Relaxed surfaces of NaFeAlH6 (P42/mmc)

Miller indices refer to the conventional cell with roughly a = 4.7 Å, c = 6.6 Å. A slab's termination, or an adsorbate's site, needn't be the most stable one. Unless it was free, the lattice is the bulk crystal's, which may come from another functional.

A (102) slab (8 Al, 8 Fe, 48 H and 8 Na atoms), relaxed in r2SCAN+rVV10 with the first 28 atoms held:
72
Lattice="4.7216 0 0 0 11.5928 0 0 0 26.4365" pbc="T T F"
Al 0 1.978 11.518
H 2.361 4.847 11.478
Na 0 4.876 11.518
Fe 0 7.774 11.518
Na 0 10.672 11.518
H 2.361 10.7 11.558
H 1.205 0.983 12.226
H 3.516 0.983 12.226
H 1.14 6.833 12.189
H 3.581 6.833 12.189
H 0 8.721 12.848
Fe 2.361 0.054 12.888
H 0 2.981 12.927
Al 2.361 5.851 12.888
H 1.205 10.718 13.549
H 3.516 10.718 13.549
H 1.14 4.869 13.587
H 3.581 4.869 13.587
H 2.361 1.001 14.217
Na 0 1.03 14.257
Fe 0 3.928 14.257
Na 0 6.826 14.257
H 2.361 6.854 14.297
Al 0 9.724 14.257
H 1.14 2.986 14.927
H 3.581 2.986 14.927
H 1.205 8.73 14.965
H 3.516 8.73 14.965
H 0 11.285 7.895
H 1.057 1.279 7.988
H 3.665 1.279 7.988
Na 0 3.318 8.029
Na 0 9.335 8.472
H 2.361 3.124 8.798
Al 0 6.082 8.804
Fe 0 0.735 9.023
Al 2.361 1.391 9.274
H 1.201 4.864 9.418
H 3.521 4.864 9.418
H 2.361 9.363 9.413
H 0 2.056 9.732
H 1.131 11.506 9.712
H 3.59 11.506 9.712
Fe 2.361 3.902 10.159
H 0 6.715 10.4
H 0.83 8.553 10.528
H 3.892 8.553 10.528
H 1.305 3.106 11.024
H 3.416 3.106 11.024
Al 2.361 9.018 11.046
H 0 5.088 15.279
H 0 10.964 15.648
Al 2.361 1.823 15.732
Fe 2.361 7.801 15.719
H 2.361 5.019 16.149
H 1.247 6.848 16.739
H 3.474 6.848 16.739
Al 0 5.397 16.837
Fe 0 0.537 16.884
H 2.361 8.805 16.878
H 1.138 1.699 16.957
H 3.584 1.699 16.957
Na 0 9.291 17.272
Fe 2.361 5.81 17.417
H 1.103 11.234 17.385
H 3.618 11.234 17.385
H 1.28 4.756 17.97
H 3.442 4.756 17.97
H 0 0.633 18.398
Na 0 2.777 18.543
H 1.939 6.613 18.782
H 2.783 6.613 18.782

A (101) slab (12 Al, 12 Fe, 72 H and 12 Na atoms), relaxed in r2SCAN+rVV10 with the first 40 atoms held:
108
Lattice="8.2165 0 0 0 9.4432 0 0 0 26.4125" pbc="T T F"
Al 4.147 0 11.274
Al 0.038 2.361 11.274
Al 4.147 4.722 11.274
Al 0.038 7.082 11.274
Na 1.414 0 12.24
Na 1.414 4.722 12.24
H 5.562 0 12.268
H 7.562 1.14 12.26
H 3.445 1.205 12.273
H 1.454 2.361 12.268
H 3.445 3.516 12.273
H 7.562 3.581 12.26
H 5.562 4.722 12.268
H 3.445 5.927 12.273
H 7.562 5.862 12.26
H 1.454 7.082 12.268
H 3.445 8.238 12.273
H 7.562 8.303 12.26
Fe 6.898 0 13.206
Fe 2.79 2.361 13.206
Fe 6.898 4.722 13.206
Fe 2.79 7.082 13.206
H 0.018 0 14.144
H 2.135 1.205 14.139
H 4.126 2.361 14.144
H 2.135 3.516 14.139
H 0.018 4.722 14.144
H 2.135 5.927 14.139
H 4.126 7.082 14.144
H 2.135 8.238 14.139
Na 4.166 0 14.172
H 6.234 1.14 14.152
H 6.234 3.581 14.152
Na 4.166 4.722 14.172
H 6.234 5.862 14.152
H 6.234 8.303 14.152
Al 1.433 0 15.138
Al 5.542 2.361 15.138
Al 1.433 4.722 15.138
Al 5.542 7.082 15.138
H 7.858 2.432 7.925
H 3.326 4.181 7.878
H 0.433 7.378 7.923
H 4.851 8.898 7.866
Na 0.893 0.029 8.046
H 1.48 1.999 8.022
H 6.824 6.688 8.017
H 5.322 3.955 8.114
Na 7.265 4.706 8.146
H 2.858 8.663 8.159
H 3.729 1.245 8.289
H 4.504 5.991 8.302
Na 5.994 1.806 8.548
H 0.995 3.954 8.473
Na 2.242 6.493 8.46
H 7.094 8.681 8.634
Al 2.844 2.727 8.828
Al 5.455 7.494 8.826
Fe 0.6 2.633 9.137
Fe 4.287 4.551 9.076
Fe 7.685 7.36 9.143
Fe 3.92 9.266 9.087
H 0.226 1.234 9.836
H 4.355 3.199 9.848
H 0.18 6.02 9.753
H 3.934 7.895 9.821
H 5.145 0.432 9.875
H 7.65 3.373 9.872
H 3.04 5.104 9.916
H 5.463 5.002 9.972
H 0.471 8.268 9.987
H 2.742 0.194 10.067
H 1.645 3.012 10.224
H 6.584 7.29 10.281
H 7.212 2.568 16.131
H 3.935 7.733 16.189
H 2.838 4.916 16.345
H 0.117 0.28 16.441
H 5.109 3.547 16.425
H 2.54 0.382 16.496
H 0.435 5.154 16.538
H 6.147 8.094 16.541
H 1.646 3.173 16.592
H 5.354 5.956 16.577
H 1.225 7.921 16.565
H 5.4 1.298 16.66
Fe 6.112 2.639 17.269
Fe 1.66 4.545 17.326
Fe 4.98 7.355 17.276
Fe 1.293 9.273 17.337
Al 0.125 2.772 17.587
Al 2.736 7.449 17.584
H 6.702 3.959 17.778
Na 7.803 6.528 17.864
H 4.585 8.675 17.94
Na 3.338 1.771 17.953
H 1.076 1.269 18.111
H 1.851 5.967 18.123
H 2.722 3.941 18.254
H 0.258 8.677 18.299
Na 6.532 9.428 18.266
H 6.973 1.966 18.395
Na 4.687 4.751 18.366
H 4.1 6.721 18.39
H 5.147 2.657 18.489
H 0.729 4.176 18.547
H 5.938 7.154 18.488
H 2.254 8.902 18.534

A (112) slab (10 Al, 10 Fe, 60 H and 10 Na atoms), relaxed in r2SCAN+rVV10 with the first 26 atoms held:
90
Lattice="6.6773 0 0 0 9.4765 0 0 0 26.6636" pbc="T T F"
H 5.019 0.099 12.148
H 5.008 2.401 12.146
H 4.997 4.837 12.148
H 5.008 7.139 12.146
H 1.658 0.034 12.213
H 1.669 2.47 12.215
H 1.68 4.772 12.213
H 1.669 7.209 12.215
Na 0 1.26 13.365
H 0.046 3.621 13.373
Fe 1.669 3.629 13.365
H 3.293 3.636 13.358
Al 5.008 3.629 13.365
Na 3.339 5.998 13.365
H 0.046 8.375 13.358
Fe 1.669 8.367 13.365
H 3.293 8.359 13.373
Al 5.008 8.367 13.365
H 1.669 0.049 14.515
H 1.658 2.485 14.517
H 1.669 4.787 14.515
H 1.68 7.223 14.517
H 5.008 0.118 14.584
H 5.019 2.42 14.583
H 5.008 4.856 14.584
H 4.997 7.158 14.583
H 1.32 2.914 7.784
H 4.788 3.475 7.775
H 2.019 7.652 7.784
H 5.228 8.213 7.775
Na 3.305 1.879 7.923
Na 0.033 6.617 7.923
H 2.193 4.025 8.075
H 1.146 8.763 8.075
H 0.317 4.571 8.408
H 3.022 9.309 8.408
H 0.274 2.376 9.013
H 3.065 7.115 9.013
Fe 1.233 3.551 9.121
Fe 2.106 8.289 9.121
Al 5.626 3.614 9.167
Al 4.39 8.352 9.167
H 1.336 0.067 9.739
H 2.21 2.454 9.734
H 2.003 4.805 9.739
H 1.128 7.192 9.734
H 5.291 0.223 9.775
H 4.725 4.961 9.775
H 4.67 2.348 9.881
H 5.346 7.086 9.881
Al 1.746 1.245 10.944
Al 1.593 5.984 10.944
Fe 5.002 1.244 10.992
Fe 5.014 5.982 10.992
H 6.627 1.286 11.087
Na 3.344 3.656 11.07
H 3.389 6.024 11.087
Na 6.673 8.394 11.07
H 3.435 1.147 11.203
H 6.581 5.885 11.203
H 3.409 1.401 15.597
Na 6.656 3.613 15.642
H 6.607 6.139 15.597
Na 3.36 8.351 15.642
H 6.615 1.176 15.667
Fe 4.997 1.288 15.745
H 3.401 5.915 15.667
Fe 5.019 6.026 15.745
Al 1.708 1.268 15.795
Al 1.631 6.006 15.795
H 4.631 0.267 16.914
H 5.292 2.392 16.901
H 1.243 4.697 16.902
H 5.385 5.005 16.914
H 4.724 7.13 16.901
H 2.096 9.435 16.902
H 1.274 2.346 17.077
H 2.065 7.084 17.077
Fe 2.249 3.568 17.436
Fe 1.09 8.306 17.436
Al 4.46 3.748 17.636
Al 5.556 8.486 17.636
H 0.35 0.035 18.114
H 2.989 4.773 18.114
H 3.154 2.599 18.267
H 0.185 7.337 18.267
Na 2.994 0.605 18.737
Na 0.345 5.343 18.737
H 5.427 3.815 18.968
H 4.589 8.553 18.968
